Relaxed point defects in Li3InO3 (R-3c)

Each is one defect in a periodic cell, named by the atoms that it adds and removes. Nearby atoms may have rearranged, and its site needn't be the most stable one. Unless it was free, the lattice is the bulk crystal's, which may come from another functional.

One interstitial H atom (HIn12Li36O36, charge -1), loosely relaxed in r2SCAN+rVV10:
85
Lattice="2.9869 -8.6225 4.9779 -5.9739 -6.898 -4.9779 5.9739 -6.898 -4.9779" pbc="T T T"
Li 1.409 -13.204 -7.715
Li -1.228 -12.845 -7.696
In 0.008 -10.333 -7.318
O 1.81 -16.918 -6.238
O 2.375 -13.772 -6.246
O -1.195 -11.731 -6.239
O 1.778 -10.685 -6.179
O -0.639 -8.627 -6.2
In 2.943 -12.101 -5.092
Li 4.4 -9.634 -5.008
Li 2.902 -7.136 -4.862
Li 1.783 -19.811 -4.836
Li -1.251 -14.694 -4.825
Li -0.123 -12.311 -4.837
Li -4.198 -9.462 -4.806
Li 1.725 -9.532 -4.756
Li -1.582 -9.25 -4.765
Li 2.907 -17.209 -4.721
Li 4.488 -14.768 -4.691
Li 1.57 -14.602 -4.72
O 3.256 -20.692 -3.751
O 0.16 -15.515 -3.756
O -1.647 -13.142 -3.76
O -2.728 -10.338 -3.751
O 1.397 -18.301 -3.74
O 4.412 -17.962 -3.72
H 2.978 -15.518 -3.709
O 4.374 -13.079 -3.721
O 1.367 -12.757 -3.699
O 3.205 -10.356 -3.714
O -4.681 -8.031 -3.702
O 1.359 -7.985 -3.736
O -1.609 -7.508 -3.699
O 4.328 -7.475 -3.692
O 0.244 -5.168 -3.705
Li 1.568 -16.446 -2.759
Li 4.518 -16.277 -2.755
Li -1.236 -16.345 -2.694
Li 2.855 -13.858 -2.694
Li -1.601 -11.414 -2.681
Li -4.239 -11.15 -2.706
Li 5.74 -8.446 -2.698
Li 1.438 -6.263 -2.72
Li 5.837 -18.772 -2.641
Li -0.08 -18.702 -2.638
Li 4.353 -11.435 -2.63
Li 1.717 -11.214 -2.637
Li -0.148 -8.409 -2.631
Li -1.268 -5.952 -2.599
In -0.045 -13.792 -2.376
In -3.007 -8.601 -2.355
In 2.98 -8.611 -2.35
In 0.029 -3.399 -2.355
In 5.964 -13.791 -2.339
O -1.218 -15.188 -1.258
O 7.762 -14.147 -1.25
O -0.597 -12.059 -1.274
O 1.773 -9.989 -1.251
O 4.766 -15.159 -1.235
O 5.37 -12.08 -1.219
O -1.215 -8.96 -1.242
O 4.738 -9.012 -1.243
O 2.324 -6.895 -1.245
O -1.229 -4.666 -1.176
O 1.814 -3.745 -1.25
O 1.652 -14.246 -1.147
In 5.998 -10.346 -0.157
In 2.976 -5.17 -0.18
Li 0.191 -15.488 -0.086
In 3.012 -15.539 -0.134
In -0.011 -10.337 -0.149
Li 1.741 -12.962 0.186
Li -1.581 -12.694 0.174
Li 4.424 -12.713 0.225
Li 2.868 -10.497 0.156
Li 1.315 -7.526 0.163
Li -0.178 -5.37 0.198
O 1.385 -11.421 1.226
O 4.368 -10.991 1.241
O 0.211 -8.612 1.246
O 1.36 -5.801 1.237
Li 1.341 -9.694 2.299
Li 2.813 -6.716 2.281
O 2.326 -10.33 3.719
In 2.981 -8.652 4.831

One interstitial H atom (HIn12Li36O36, charge +1), loosely relaxed in r2SCAN+rVV10:
85
Lattice="2.9869 -8.6225 4.9779 -5.9739 -6.898 -4.9779 5.9739 -6.898 -4.9779" pbc="T T T"
O 0.838 -12.065 -8.683
Li 1.279 -13.406 -7.523
In -0.035 -10.523 -7.458
O 2.616 -13.877 -6.261
O 1.862 -17.106 -6.235
O -1.087 -11.908 -6.218
O 1.745 -10.791 -5.99
Li 1.31 -9.196 -5.184
Li 3.296 -17.015 -5.065
In -2.872 -11.961 -4.976
Li 0.336 -11.836 -5.033
In 0.129 -17.13 -4.926
Li -1.479 -9.113 -4.914
Li 4.448 -8.99 -4.882
In 3.156 -11.82 -4.75
Li 1.63 -14.246 -4.731
O -2.147 -10.367 -3.77
O 4.347 -17.875 -3.743
O 0.757 -15.491 -3.745
O 4.117 -13.451 -3.662
O 1.388 -12.648 -3.694
O 3.982 -10.241 -3.656
O -1.629 -7.537 -3.746
O 4.331 -7.452 -3.739
O 0.535 -5.233 -3.669
O -1.803 -13.361 -3.579
O -4.804 -8.177 -3.57
O 1.198 -8.147 -3.597
O 1.203 -18.49 -3.548
Li -1.066 -6.003 -2.863
Li -0.37 -8.658 -2.714
Li 5.559 -8.716 -2.738
Li 5.648 -19.046 -2.649
Li 1.455 -16.737 -2.56
Li 2.651 -13.666 -2.572
In -3.049 -8.866 -2.559
Li 1.494 -6.425 -2.612
In -0.085 -13.985 -2.458
In 5.86 -13.913 -2.516
Li -1.602 -11.639 -2.542
In 2.893 -8.756 -2.471
Li 4.187 -16.569 -2.444
Li 1.057 -11.405 -2.378
Li 7.063 -11.425 -2.386
Li 4.163 -6.223 -2.38
In -0.103 -3.554 -2.427
Li 4.37 -11.044 -2.052
H -2.712 -6.336 -1.646
O 2.729 -17.273 -1.282
O 4.891 -15.349 -1.253
O 1.901 -10.238 -1.271
O 2.712 -6.915 -1.258
O -1.249 -5.121 -1.271
O -1.109 -15.401 -1.225
O -0.313 -12.104 -1.247
O 5.637 -12.119 -1.196
O 1.655 -14.235 -1.078
O 7.656 -14.202 -1.101
O 4.618 -9.185 -1.091
O -1.326 -9.081 -1.131
O 1.625 -3.895 -1.074
Li -1.577 -7.455 -0.278
Li 1.314 -12.628 -0.185
Li 7.273 -12.635 -0.178
Li 4.329 -7.53 -0.179
Li 1.266 -2.28 -0.187
In 3.105 -15.445 -0.099
Li 6.325 -15.234 -0.112
Li 0.232 -4.935 -0.055
In -2.87 -15.356 0.001
Li 0.265 -15.268 -0.007
In 0.104 -10.218 0.002
Li -1.484 -12.545 0.116
Li 3.194 -10.104 0.053
Li 1.494 -7.349 0.097
Li 4.46 -12.623 0.208
O 0.766 -8.587 1.212
O 1.326 -5.774 1.223
O 4.337 -10.996 1.282
O 1.2 -11.572 1.406
Li 2.591 -6.886 2.289
Li 5.636 -11.966 2.396
Li 1.347 -9.825 2.448
Li 4.106 -9.665 2.585
O 2.655 -10.338 3.725
